Relaxed structures from a DFT study of gaseous MoCl3(PMe3)2; name: trichlorobis(trimethylphosphine)molybdenum

They can include metastable forms and fragments. An ion may have rearranged or come apart. Learned potentials proposed many of the starting structures.

The neutral form of MoCl3(PMe3)2 (6 C, 3 Cl, 18 H, 1 Mo and 2 P atoms, quartet), relaxed in ωB97X-D3(BJ):
30
pbc="F F F"
Mo -1.65 0.088 0.254
Cl -2.01 1.117 -1.854
Cl -1.334 -0.292 2.578
Cl -3.543 -1.31 0.086
C -0.595 -3.227 0.589
P -0.371 -1.791 -0.485
C 1.428 -1.572 -0.58
C -0.866 -2.32 -2.14
H -1.668 -3.454 0.635
H -0.034 -4.093 0.206
H -0.257 -2.968 1.602
H 1.815 -1.333 0.419
H 1.911 -2.492 -0.943
H 1.663 -0.747 -1.266
H -0.314 -3.221 -2.447
H -1.946 -2.519 -2.123
H -0.683 -1.499 -2.847
C -0.677 3.29 1.115
P 0.171 1.797 0.515
C 1.066 2.378 -0.954
C 1.485 1.534 1.741
H -1.439 3.585 0.379
H -1.173 3.057 2.069
H 0.028 4.122 1.264
H 0.336 2.64 -1.732
H 1.692 3.25 -0.71
H 1.709 1.575 -1.342
H 2.072 2.453 1.884
H 1.027 1.223 2.689
H 2.156 0.733 1.4

The cation of MoCl3(PMe3)2 (6 C, 3 Cl, 18 H, 1 Mo and 2 P atoms, charge +1, triplet), relaxed in ωB97X-D3(BJ):
30
pbc="F F F"
Mo -0.001 0.001 -0.001
Cl 1.326 -0.859 1.574
Cl -0.783 2.081 0.207
Cl -0.551 -1.217 -1.789
C -3.575 -0.502 0.372
P -2.026 -0.884 1.222
C -1.988 -2.681 1.415
C -2.186 -0.202 2.889
H -3.56 -0.945 -0.634
H -3.681 0.589 0.276
H -4.434 -0.901 0.931
H -2.883 -3.033 1.95
H -1.091 -2.969 1.981
H -1.949 -3.155 0.424
H -3.075 -0.61 3.391
H -1.29 -0.454 3.475
H -2.273 0.893 2.829
C 1.595 1.754 -2.748
P 2.025 0.884 -1.222
C 2.979 2.055 -0.228
C 3.177 -0.426 -1.698
H 2.5 2.126 -3.251
H 0.937 2.602 -2.512
H 1.061 1.068 -3.422
H 3.853 2.418 -0.788
H 3.319 1.561 0.694
H 2.342 2.909 0.043
H 2.665 -1.143 -2.355
H 4.046 -0.006 -2.226
H 3.521 -0.955 -0.798

The anion of MoCl3(PMe3)2 (6 C, 3 Cl, 18 H, 1 Mo and 2 P atoms, charge -1, triplet), relaxed in ωB97X-D3(BJ):
30
pbc="F F F"
Mo -1.737 -0.234 0.372
Cl -2.3 0.881 -1.716
Cl -1.188 -1.011 2.614
Cl -3.721 -1.671 0.257
C -0.973 -2.658 -1.943
P -0.181 -1.469 -0.804
C 0.882 -2.556 0.207
C 1.022 -0.687 -1.943
H -1.577 -2.08 -2.657
H -0.243 -3.287 -2.479
H -1.666 -3.279 -1.357
H 0.23 -3.18 0.834
H 1.526 -3.19 -0.424
H 1.497 -1.944 0.88
H 1.572 -1.438 -2.534
H 0.458 -0.024 -2.616
H 1.74 -0.08 -1.373
C 0.266 2.691 -0.413
P -0.182 1.483 0.885
C 1.469 1.034 1.546
C -0.73 2.621 2.22
H 0.735 2.168 -1.257
H -0.656 3.153 -0.791
H 0.949 3.463 -0.024
H 2.05 0.517 0.768
H 2.032 1.919 1.886
H 1.316 0.341 2.385
H 0.019 3.395 2.46
H -1.667 3.105 1.904
H -0.94 2.014 3.113
